Relaxed structures from a DFT study of a Ge dangling bond (backed by two Ge and one O) near the interface of Al2O3 on Ge(001)

They can include metastable forms and reference structures, such as a clean host or a free molecule. Learned potentials proposed many of the starting structures, and made any amorphous part.

A periodic cell (Al52Ge96H3O90, charge +1), relaxed in r2SCAN:
241
Lattice="11.3521 0 0 0 11.3521 0 0.9681 0.4424 29.8057" pbc="T T T"
O 8.531 8.738 0.049
Ge 7.087 1.226 0.49
Ge 4.342 4.264 0.536
Ge 1.941 2.054 0.584
Ge 4.447 10.469 0.599
Ge 10.523 4.988 0.685
Ge 1.056 6.615 0.802
Ge 7.422 7.469 0.788
Ge 9.89 9.698 0.857
Ge 5.858 2.869 1.886
Ge 0.141 3.112 1.901
Ge 5.663 8.713 1.904
Ge 8.605 0.053 2.007
Ge 2.987 5.734 1.997
Ge 3.068 0.426 2.112
Ge 8.76 5.876 2.099
Ge 0.147 8.459 2.157
Ge 10.099 1.558 3.295
Ge 7.25 4.374 3.321
Ge 1.585 10.121 3.343
Ge 4.362 7.231 3.368
Ge 7.202 10.002 3.436
Ge 1.639 4.309 3.475
Ge 4.558 1.627 3.567
Ge 10.082 7.205 3.664
Ge 0.163 0.164 4.783
Ge 8.698 2.975 4.767
Ge 5.848 5.818 4.768
Ge 3.002 8.686 4.8
Ge 5.911 0.114 4.901
Ge 3.048 2.967 4.934
Ge 0.226 5.745 4.907
Ge 8.636 8.662 4.934
Ge 1.607 1.519 6.277
Ge 7.331 1.562 6.272
Ge 10.123 4.344 6.26
Ge 4.466 4.434 6.273
Ge 1.612 7.246 6.263
Ge 7.249 7.191 6.285
Ge 4.446 10.055 6.255
Ge 10.109 10.109 6.258
Ge 8.74 0.163 7.711
Ge 5.889 2.987 7.669
Ge 11.543 2.954 7.686
Ge 3.051 5.843 7.686
Ge 8.721 5.786 7.667
Ge 5.857 8.645 7.683
Ge 11.527 8.658 7.663
Ge 3.044 11.461 7.68
Ge 4.474 1.545 9.094
Ge 10.162 1.557 9.135
Ge 1.627 4.393 9.091
Ge 7.33 4.373 9.094
Ge 4.463 7.243 9.109
Ge 10.128 7.218 9.106
Ge 1.619 10.054 9.078
Ge 7.303 10.067 9.098
Ge 5.928 0.161 10.535
Ge 3.022 2.937 10.509
Ge 8.736 2.967 10.534
Ge 5.922 5.824 10.465
Ge 11.581 5.816 10.535
Ge 3.026 8.648 10.494
Ge 8.717 8.647 10.53
Ge 11.605 11.49 10.504
Ge 4.501 4.388 11.815
Ge 10.191 4.344 11.944
Ge 4.445 10.078 11.871
Ge 10.168 10.107 11.889
Ge 1.627 1.518 12.006
Ge 7.373 1.557 12.007
Ge 7.291 7.21 11.953
Ge 1.641 7.269 11.967
Ge 3.123 5.777 13.248
Ge 5.886 3.044 13.299
Ge 8.777 5.779 13.317
Ge 5.817 8.671 13.298
Ge 11.579 8.766 13.351
Ge 3.092 11.435 13.393
Ge 8.889 11.511 13.415
Ge 11.503 2.87 13.456
Ge 1.761 4.311 14.639
Ge 7.304 10.082 14.612
Ge 4.62 1.489 14.715
Ge 4.44 7.198 14.744
Ge 10.158 7.295 14.673
Ge 7.419 4.308 14.765
Ge 1.608 10.148 14.918
Ge 10.094 1.615 15.151
Ge 11.732 5.881 15.836
Ge 6.414 0.494 15.989
Ge 6.24 6.052 15.974
Ge 8.54 8.571 16.014
Ge 3.091 2.794 16.09
Ge 2.762 8.358 16.15
Ge 7.92 2.463 16.38
Ge 0.557 0.442 16.565
O 7.458 7.224 16.662
O 1.476 7.057 16.818
H 11.013 5.199 17.011
O 1.765 1.904 17.081
O 6.389 3.123 17.374
O 3.6 9.116 17.448
O 9.123 9.483 17.357
H 5.88 11.534 17.376
O 3.586 3.539 17.634
O 5.769 5.841 17.704
O 8.719 2.321 18.064
O 11.718 11.002 18.084
O 6.504 9.151 18.177
Al 5.263 4.215 18.386
Al 6.625 7.339 18.523
Al 1.863 3.138 18.572
Al 1.013 6.755 18.589
Al 4.808 9.17 18.665
O 1.707 5.085 18.813
Al 7.079 2.422 18.995
O 11.434 3.061 18.979
Al 8.375 9.367 18.968
O 5.796 1.303 19.25
O 1.303 8.325 19.184
O 10.777 6.202 19.338
O 8.161 7.572 19.385
Al 11.729 9.777 19.376
Al 9.896 2.226 19.535
O 5.09 7.671 19.555
O 6.639 3.975 19.704
O 4.388 4.754 19.825
O 10.09 9.162 19.822
O 4.49 10.387 19.91
Al 11.236 4.577 20.043
O 7.741 10.671 20.009
O 2.515 2.998 20.229
Al 6.054 11.288 20.201
Al 2.736 4.92 20.329
Al 9.814 7.436 20.317
O 8.14 1.899 20.371
O 10.305 0.699 20.551
O 9.816 3.728 20.708
O 1.403 10.7 20.682
Al 5.662 4.414 21.12
O 2.996 6.575 21.065
Al 3.139 10.472 21.08
Al 4.569 7.487 21.243
Al 8.583 0.315 21.326
O 1.099 4.965 21.294
Al 11.671 0.447 21.64
Al 8.473 3.097 21.653
O 5.683 6.11 21.694
O 11.225 7.391 21.712
O 8.828 6.977 21.822
Al 2.778 2.386 21.877
Al 1.449 6.618 21.92
O 3.503 0.643 22.022
O 3.562 8.986 22
O 6.313 11.493 21.983
O 4.609 3.286 22.063
O 6.274 8.485 22.094
O 1.029 1.88 22.345
O 7.306 4.215 22.317
Al 7.116 6.952 22.265
O 8.879 1.633 22.607
O 8.546 10.291 22.597
Al 10.108 7.099 23.046
Al 4.967 0.589 23.062
Al 6.81 9.847 23.068
O 11.35 10.87 23.146
O 2.627 3.249 23.523
O 1.8 6.702 23.581
Al 3.916 9.059 23.748
Al 4.355 3.448 23.813
Al 9.809 10.209 23.843
O 7.439 6.415 23.94
O 5.185 10.363 23.877
Al 0.95 2.693 24.063
Al 7.165 4.571 24.08
O 10.469 5.801 24.236
O 10.105 8.466 24.164
O 4.9 1.819 24.319
Al 8.954 1.814 24.34
O 10.391 2.897 24.403
O 4.48 7.607 24.434
O 7.429 2.765 24.508
O 5.349 4.758 24.551
O 2.679 10.062 24.624
Al 1.114 10.924 24.555
Al 0.867 5.938 24.732
O 7.226 9.075 24.793
O 9.168 11.474 24.931
O 1.377 1.243 25.102
O 0.916 4.259 25.24
Al 10.04 4.398 25.383
Al 7.723 7.427 25.359
Al 4.952 6.326 25.451
O 8.253 4.696 25.648
O 11.407 10.029 25.648
Al 10.813 8.272 25.925
Al 5.32 1.454 26.046
O 12.127 7.019 26.136
O 6.718 11.695 26.108
Al 6.533 9.949 26.211
Al 7.446 3.199 26.267
Al 3.356 10.215 26.316
O 9.141 7.61 26.381
O 3.826 0.634 26.479
O 6.414 6.853 26.468
O 8.736 2.051 26.581
Al 8.554 11.57 26.638
Al 2.199 1.478 26.789
O 2.795 3.156 26.758
O 3.819 5.941 26.783
O 5.855 2.908 26.854
O 4.993 9.627 26.921
Al 0.946 3.873 27.023
O 2.859 8.597 26.983
O 10.482 4.038 27.079
Al 2.198 6.929 27.304
O 8.014 9.912 27.284
O 1.842 10.996 27.29
Al 11.412 10.513 27.464
O 11.987 2.181 27.564
O 10.092 11.669 27.61
Al 10.171 2.221 27.716
Al 3.449 4.439 27.701
O 10.799 8.862 27.678
O 1.784 5.183 27.928
Al 9.067 8.613 27.925
Al 6.468 6.781 28.266
Al 4.106 8.672 28.316
O 6.175 5.19 28.914
O 8.079 7.392 28.866
O 2.603 7.535 29.01
Al 2.33 11.059 29.024
O 2.682 1.391 29.058
H 10.894 5.111 29.13
O 5.391 7.839 29.058
O 9.148 2.444 29.187
O 3.898 3.822 29.433
O 3.858 10.191 29.372
O 11.992 10.64 29.358
O 6.706 0.563 29.622

A periodic cell (Al52Ge96H3O90, net moment 1 μB), relaxed in r2SCAN:
241
Lattice="11.3521 0 0 0 11.3521 0 0.9681 0.4424 29.8057" pbc="T T T"
O 8.523 8.737 0.079
Ge 4.885 10.517 0.311
Ge 2.042 1.969 0.542
Ge 4.386 4.232 0.493
Ge 7.408 1.382 0.623
Ge 10.582 4.902 0.722
Ge 1.074 6.558 0.807
Ge 7.445 7.446 0.831
Ge 9.879 9.699 0.875
Ge 3.322 0.318 1.911
Ge 5.953 2.912 1.903
Ge 0.266 3.047 1.91
Ge 5.771 8.782 1.946
Ge 3.06 5.735 1.964
Ge 8.732 0.059 2.146
Ge 8.832 5.857 2.1
Ge 0.222 8.467 2.096
Ge 1.728 10.127 3.235
Ge 4.45 7.24 3.34
Ge 10.243 1.553 3.361
Ge 7.324 4.396 3.353
Ge 4.619 1.596 3.505
Ge 1.732 4.304 3.464
Ge 7.3 9.995 3.506
Ge 10.167 7.221 3.633
Ge 0.322 0.139 4.771
Ge 8.78 2.971 4.776
Ge 5.918 5.836 4.777
Ge 3.068 8.682 4.763
Ge 5.968 0.124 4.9
Ge 3.139 2.949 4.907
Ge 0.3 5.744 4.879
Ge 8.745 8.652 4.961
Ge 1.684 7.245 6.242
Ge 4.503 10.051 6.241
Ge 1.707 1.518 6.279
Ge 7.399 1.56 6.27
Ge 4.542 4.424 6.262
Ge 10.197 4.354 6.254
Ge 7.325 7.196 6.295
Ge 10.225 10.107 6.252
Ge 8.82 0.157 7.694
Ge 0.263 2.95 7.673
Ge 5.96 2.986 7.669
Ge 3.116 5.836 7.668
Ge 8.789 5.783 7.671
Ge 0.257 8.648 7.666
Ge 5.92 8.651 7.677
Ge 3.121 11.454 7.688
Ge 4.544 1.544 9.096
Ge 10.224 1.56 9.126
Ge 1.689 4.394 9.083
Ge 7.393 4.373 9.096
Ge 4.521 7.242 9.098
Ge 10.191 7.218 9.105
Ge 1.686 10.052 9.08
Ge 7.368 10.07 9.088
Ge 5.992 0.16 10.535
Ge 3.078 2.935 10.504
Ge 8.792 2.963 10.534
Ge 5.975 5.823 10.46
Ge 11.635 5.811 10.533
Ge 3.084 8.642 10.495
Ge 8.77 8.644 10.524
Ge 11.66 11.488 10.497
Ge 4.549 4.391 11.813
Ge 10.239 4.345 11.947
Ge 7.336 7.211 11.95
Ge 4.497 10.078 11.869
Ge 10.215 10.109 11.881
Ge 1.675 1.519 12
Ge 7.423 1.559 12.01
Ge 1.686 7.269 11.966
Ge 3.164 5.776 13.248
Ge 5.923 3.042 13.302
Ge 8.816 5.779 13.32
Ge 5.858 8.668 13.299
Ge 11.613 8.764 13.348
Ge 3.13 11.432 13.389
Ge 8.938 11.512 13.412
Ge 11.543 2.864 13.454
Ge 1.794 4.312 14.635
Ge 7.344 10.088 14.602
Ge 4.644 1.492 14.721
Ge 4.464 7.205 14.748
Ge 10.184 7.303 14.68
Ge 7.442 4.321 14.771
Ge 1.632 10.153 14.915
Ge 10.117 1.625 15.148
Ge 11.757 5.88 15.829
Ge 6.442 0.493 15.98
Ge 6.253 6.059 15.983
Ge 8.553 8.577 16.024
Ge 3.104 2.792 16.097
Ge 2.77 8.36 16.15
Ge 7.926 2.474 16.374
Ge 0.563 0.44 16.566
O 7.461 7.238 16.67
O 1.487 7.059 16.824
H 11.034 5.189 16.998
O 1.768 1.908 17.085
O 6.377 3.134 17.376
O 9.103 9.499 17.375
H 5.931 11.525 17.373
O 3.585 9.123 17.46
O 3.582 3.547 17.641
O 5.772 5.848 17.714
O 8.705 2.321 18.058
O 11.713 10.998 18.085
O 6.479 9.154 18.192
Al 5.249 4.222 18.392
Al 6.602 7.346 18.539
Al 1.844 3.142 18.57
Al 0.995 6.756 18.588
Al 4.785 9.175 18.684
O 1.689 5.085 18.809
Al 7.052 2.41 18.982
O 11.413 3.055 18.979
Al 8.352 9.368 18.984
O 5.779 1.276 19.224
O 1.277 8.324 19.192
O 10.754 6.204 19.331
O 8.141 7.572 19.387
Al 11.703 9.778 19.384
Al 9.87 2.216 19.535
O 5.062 7.675 19.572
O 6.611 3.955 19.725
O 4.368 4.77 19.826
O 10.066 9.16 19.831
O 4.458 10.391 19.925
Al 11.204 4.575 20.033
O 7.711 10.653 20.044
O 2.495 3.003 20.224
Al 6.026 11.287 20.219
Al 2.711 4.921 20.333
Al 9.788 7.432 20.325
O 8.11 1.885 20.352
O 10.267 0.692 20.554
O 9.773 3.734 20.683
O 1.363 10.696 20.696
Al 5.628 4.422 21.133
O 2.961 6.571 21.081
Al 3.101 10.473 21.09
O 1.064 4.963 21.285
Al 4.532 7.493 21.262
Al 8.548 11.66 21.35
Al 8.415 3.113 21.613
Al 11.624 0.44 21.654
O 5.657 6.12 21.698
O 11.175 7.38 21.719
O 8.783 6.97 21.816
Al 2.73 2.387 21.873
Al 1.403 6.612 21.926
O 3.456 0.649 22.02
O 3.518 8.986 22.005
O 6.272 11.518 21.993
O 4.574 3.293 22.062
O 6.25 8.507 22.111
O 0.972 1.893 22.327
O 7.267 4.208 22.339
Al 7.079 6.972 22.281
O 8.826 1.663 22.58
O 8.507 10.33 22.675
Al 4.916 0.597 23.065
Al 10.046 7.101 23.055
Al 6.768 9.861 23.114
O 11.28 10.886 23.159
O 2.583 3.249 23.501
O 1.732 6.704 23.588
Al 4.306 3.456 23.813
Al 3.859 9.062 23.762
O 5.12 10.372 23.871
O 7.403 6.434 23.952
Al 9.767 10.242 23.967
Al 0.905 2.692 24.055
Al 7.121 4.579 24.1
O 10.396 5.785 24.232
O 10.014 8.453 24.179
O 4.841 1.825 24.317
Al 8.878 1.828 24.294
O 10.307 2.891 24.433
O 4.447 7.596 24.394
O 5.313 4.768 24.529
O 7.384 2.757 24.572
O 2.601 10.023 24.641
Al 1.056 10.913 24.564
Al 12.145 5.925 24.727
O 7.15 9.11 24.84
O 9.046 11.556 24.999
O 1.326 1.234 25.063
O 0.882 4.24 25.192
Al 9.95 4.4 25.395
Al 4.911 6.335 25.442
Al 7.658 7.457 25.375
O 11.238 10.059 25.596
O 8.17 4.709 25.674
Al 10.733 8.254 25.943
Al 5.197 1.466 26.059
O 12.038 6.984 26.143
O 6.6 11.723 26.178
Al 7.323 3.234 26.329
Al 6.442 9.967 26.279
O 9.062 7.628 26.413
Al 3.266 10.156 26.363
O 3.737 0.587 26.464
O 6.354 6.871 26.472
O 2.769 3.104 26.676
O 3.781 5.882 26.731
Al 8.417 11.661 26.737
Al 2.134 1.445 26.768
O 5.681 2.971 26.827
O 8.537 2.132 26.893
Al 0.92 3.845 26.972
O 2.787 8.514 26.957
O 4.903 9.613 26.976
O 10.458 4.056 27.057
O 1.714 10.971 27.236
Al 2.158 6.848 27.278
O 7.933 9.947 27.332
Al 11.287 10.557 27.448
O 11.944 2.169 27.501
Al 3.465 4.357 27.632
O 10.002 11.727 27.598
O 10.729 8.893 27.665
Al 10.149 2.269 27.767
O 1.781 5.103 27.882
Al 8.999 8.648 27.956
Al 6.414 6.804 28.279
Al 3.94 8.63 28.406
O 6.231 5.175 28.883
O 8.02 7.431 28.9
O 2.608 1.368 29.003
O 2.557 7.373 28.978
Al 2.171 11.039 28.999
O 5.28 7.788 29.07
H 10.961 5.067 29.158
O 11.814 10.749 29.318
O 9.562 2.584 29.416
O 3.945 3.775 29.38
O 3.417 9.976 29.42
O 7.222 0.701 29.614

A periodic cell (Al52Ge96H3O90, charge +1), relaxed in HSE06:
241
Lattice="11.3521 0 0 0 11.3521 0 0.9681 0.4424 29.8057" pbc="T T T"
O 8.537 8.738 0.043
Ge 7.076 1.223 0.48
Ge 4.329 4.266 0.535
Ge 1.937 2.058 0.589
Ge 4.435 10.468 0.604
Ge 10.527 4.989 0.695
Ge 1.058 6.62 0.8
Ge 7.426 7.479 0.774
Ge 9.89 9.7 0.842
Ge 5.852 2.87 1.879
Ge 0.145 3.116 1.915
Ge 5.664 8.714 1.902
Ge 8.605 0.058 1.997
Ge 2.984 5.736 2.001
Ge 3.064 0.43 2.116
Ge 8.756 5.883 2.095
Ge 0.145 8.464 2.152
Ge 10.098 1.559 3.294
Ge 7.247 4.374 3.315
Ge 1.582 10.123 3.342
Ge 4.365 7.233 3.367
Ge 7.203 10.006 3.43
Ge 1.641 4.315 3.483
Ge 4.559 1.632 3.568
Ge 10.081 7.209 3.661
Ge 0.161 0.165 4.783
Ge 8.697 2.977 4.763
Ge 5.848 5.819 4.766
Ge 3.001 8.69 4.797
Ge 5.913 0.117 4.899
Ge 3.05 2.97 4.937
Ge 0.225 5.75 4.907
Ge 8.634 8.668 4.931
Ge 1.606 1.521 6.277
Ge 7.331 1.565 6.271
Ge 10.12 4.347 6.258
Ge 4.468 4.437 6.275
Ge 7.248 7.194 6.282
Ge 1.613 7.251 6.263
Ge 4.446 10.058 6.253
Ge 10.107 10.111 6.258
Ge 8.739 0.166 7.712
Ge 5.889 2.989 7.67
Ge 11.543 2.958 7.685
Ge 3.05 5.846 7.687
Ge 8.721 5.789 7.666
Ge 5.857 8.648 7.682
Ge 11.526 8.661 7.664
Ge 3.045 11.463 7.68
Ge 4.475 1.547 9.096
Ge 10.161 1.56 9.135
Ge 1.627 4.396 9.092
Ge 7.331 4.376 9.095
Ge 4.463 7.246 9.11
Ge 10.128 7.219 9.107
Ge 1.619 10.056 9.077
Ge 7.303 10.068 9.099
Ge 5.929 0.163 10.537
Ge 3.021 2.939 10.511
Ge 8.735 2.969 10.536
Ge 5.923 5.827 10.465
Ge 11.581 5.819 10.538
Ge 3.025 8.649 10.497
Ge 8.717 8.647 10.532
Ge 11.607 11.494 10.503
Ge 4.501 4.391 11.815
Ge 10.193 4.344 11.947
Ge 4.446 10.078 11.872
Ge 10.171 10.11 11.887
Ge 1.626 1.52 12.008
Ge 7.373 1.558 12.011
Ge 7.292 7.209 11.957
Ge 1.638 7.271 11.973
Ge 5.886 3.048 13.3
Ge 3.122 5.776 13.25
Ge 8.779 5.778 13.322
Ge 5.816 8.669 13.3
Ge 11.579 8.772 13.355
Ge 3.093 11.438 13.392
Ge 8.895 11.514 13.414
Ge 11.5 2.868 13.46
Ge 1.757 4.311 14.641
Ge 7.307 10.086 14.605
Ge 4.616 1.497 14.714
Ge 4.441 7.194 14.746
Ge 10.154 7.302 14.676
Ge 7.419 4.309 14.771
Ge 1.618 10.147 14.921
Ge 10.096 1.608 15.155
Ge 11.738 5.895 15.839
Ge 6.417 0.502 15.978
Ge 6.241 6.053 15.985
Ge 8.531 8.574 16.02
Ge 3.082 2.792 16.097
Ge 2.769 8.355 16.157
Ge 7.921 2.467 16.382
Ge 0.565 0.437 16.563
O 7.446 7.236 16.66
O 1.489 7.061 16.814
H 11.022 5.225 17.026
O 1.759 1.902 17.077
O 6.389 3.126 17.376
O 3.614 9.105 17.45
O 9.114 9.479 17.36
H 5.885 11.519 17.359
O 3.579 3.532 17.635
O 5.781 5.838 17.71
O 8.719 2.33 18.058
O 11.72 10.989 18.073
O 6.506 9.151 18.192
Al 5.267 4.211 18.391
Al 6.629 7.342 18.529
Al 1.863 3.139 18.574
Al 1.008 6.749 18.585
Al 4.811 9.166 18.67
O 1.707 5.084 18.807
Al 7.078 2.411 18.988
O 11.434 3.062 18.978
Al 8.382 9.36 18.973
O 5.816 1.273 19.23
O 1.293 8.317 19.175
O 10.776 6.196 19.336
O 8.166 7.567 19.385
Al 11.73 9.772 19.368
Al 9.894 2.23 19.536
O 5.093 7.669 19.557
O 6.626 3.954 19.711
O 4.387 4.755 19.824
O 10.095 9.153 19.82
O 4.494 10.382 19.912
Al 11.235 4.573 20.037
O 7.754 10.662 20.017
O 2.514 3.001 20.229
Al 6.067 11.272 20.197
Al 2.734 4.919 20.322
Al 9.817 7.431 20.318
O 8.146 1.893 20.362
O 10.312 0.705 20.552
O 9.812 3.726 20.699
O 1.407 10.693 20.678
Al 5.655 4.413 21.12
O 2.992 6.572 21.063
Al 3.144 10.469 21.08
Al 4.567 7.482 21.241
O 1.099 4.96 21.283
Al 8.593 11.667 21.322
Al 11.68 0.443 21.635
Al 8.466 3.096 21.642
O 5.683 6.109 21.691
O 11.219 7.376 21.709
O 8.826 6.98 21.825
Al 2.781 2.385 21.875
Al 1.443 6.607 21.914
O 3.506 0.641 22.016
O 3.567 8.983 22.002
O 6.309 11.479 21.979
O 4.604 3.287 22.061
O 6.274 8.477 22.099
O 1.039 1.872 22.344
O 7.305 4.217 22.309
Al 7.115 6.948 22.265
O 8.874 1.637 22.596
O 8.548 10.294 22.594
Al 10.107 7.095 23.045
Al 4.966 0.58 23.054
Al 6.812 9.846 23.059
O 11.358 10.867 23.14
O 2.631 3.241 23.523
O 1.785 6.689 23.573
Al 3.925 9.055 23.748
Al 4.358 3.44 23.807
Al 9.815 10.208 23.832
O 7.434 6.41 23.939
O 5.189 10.36 23.874
Al 0.953 2.687 24.057
Al 7.163 4.568 24.072
O 10.465 5.801 24.239
O 10.111 8.466 24.157
O 4.902 1.811 24.308
Al 8.958 1.814 24.33
O 10.397 2.893 24.387
O 4.469 7.601 24.44
O 7.43 2.762 24.488
O 5.346 4.752 24.548
O 2.686 10.063 24.62
Al 1.119 10.922 24.551
Al 0.858 5.938 24.733
O 7.222 9.07 24.786
O 9.173 11.471 24.913
O 1.378 1.24 25.095
O 0.91 4.257 25.233
Al 10.041 4.386 25.371
Al 7.714 7.426 25.354
Al 4.949 6.32 25.451
O 8.254 4.683 25.632
O 11.411 10.027 25.64
Al 10.809 8.273 25.915
Al 5.322 1.448 26.036
O 12.13 7.027 26.129
O 6.721 11.692 26.095
Al 7.45 3.185 26.243
Al 6.53 9.95 26.196
Al 3.355 10.222 26.31
O 9.135 7.613 26.37
O 3.822 0.642 26.476
O 8.746 2.044 26.545
O 6.409 6.85 26.465
Al 8.558 11.564 26.615
Al 2.191 1.481 26.779
O 5.869 2.892 26.841
O 2.783 3.16 26.768
O 3.814 5.94 26.785
O 4.989 9.634 26.908
Al 0.936 3.871 27.015
O 2.857 8.608 26.989
O 10.475 4.031 27.068
Al 2.197 6.937 27.3
O 8.01 9.915 27.268
O 1.84 11.003 27.282
Al 11.41 10.513 27.45
O 11.979 2.18 27.551
O 10.09 11.666 27.591
Al 10.164 2.215 27.699
Al 3.423 4.448 27.707
O 10.787 8.867 27.662
O 1.768 5.191 27.918
Al 9.059 8.617 27.907
Al 6.46 6.789 28.263
Al 4.107 8.682 28.308
O 6.163 5.209 28.927
O 8.073 7.404 28.86
O 2.607 7.529 29.008
O 5.394 7.859 29.048
Al 2.328 11.062 29.013
O 2.657 1.393 29.075
H 10.903 5.098 29.14
O 9.122 2.421 29.158
O 11.992 10.631 29.345
O 3.884 3.827 29.439
O 3.865 10.206 29.365
O 6.697 0.557 29.644
